Relaxed crystal structures

AgAlTe2 (I-42d), relaxed in r2SCAN+rVV10:
{"group": "I-42d", "cell": {"a": 6.344, "c": 12.019}, "sites": [["Ag", "4a", 0, 0, 0], ["Al", "4b", 0, 0, 0.5], ["Te", "8d", 0.2707, 0.25, 0.125]]}

AgMg2InTe4 (I-42m), relaxed in r2SCAN+rVV10:
{"group": "I-42m", "cell": {"a": 6.484, "c": 12.718}, "sites": [["Ag", "2a", 0, 0, 0], ["Mg", "4d", 0, 0.5, 0.25], ["In", "2b", 0, 0, 0.5], ["Te", "8i", 0.2496, 0.2496, 0.1259]]}

Cu3AsTe4 (I-42m), relaxed in r2SCAN+rVV10:
{"group": "I-42m", "cell": {"a": 5.956, "c": 11.759}, "sites": [["Cu", "2a", 0, 0, 0], ["Cu", "4d", 0, 0.5, 0.25], ["As", "2b", 0, 0, 0.5], ["Te", "8i", 0.24, 0.24, 0.132]]}

CuHgInTe3 (Cm), relaxed in r2SCAN+rVV10:
{"group": "Cm", "cell": {"a": 14.804, "b": 4.451, "c": 6.318, "beta": 115.28}, "sites": [["Cu", "2a", 0, 0, 0], ["Hg", "2a", 0.3403, 0, 0.3237], ["In", "2a", 0.6626, 0, 0.6389], ["Te", "2a", 0.1544, 0, 0.9096], ["Te", "2a", 0.5006, 0, 0.2007], ["Te", "2a", 0.845, 0, 0.605]]}

AgBe2AlTe4 (I-4), relaxed in r2SCAN+rVV10:
{"group": "I-4", "cell": {"a": 5.958, "c": 11.712}, "sites": [["Ag", "2a", 0, 0, 0], ["Be", "2c", 0, 0.5, 0.25], ["Be", "2b", 0, 0, 0.5], ["Al", "2d", 0, 0.5, 0.75], ["Te", "8g", 0.2415, 0.2171, 0.6272]]}

CuHgInTe3 (Cc), relaxed in r2SCAN+rVV10:
{"group": "Cc", "cell": {"a": 7.732, "b": 13.377, "c": 7.692, "beta": 109.02}, "sites": [["Hg", "4a", 0, 0.0791, 0], ["In", "4a", 0.0246, 0.2555, 0.4918], ["Cu", "4a", 0.0232, 0.4189, 0.9987], ["Te", "4a", 0.1223, 0.4304, 0.3493], ["Te", "4a", 0.1378, 0.2605, 0.8817], ["Te", "4a", 0.1721, 0.0845, 0.384]]}
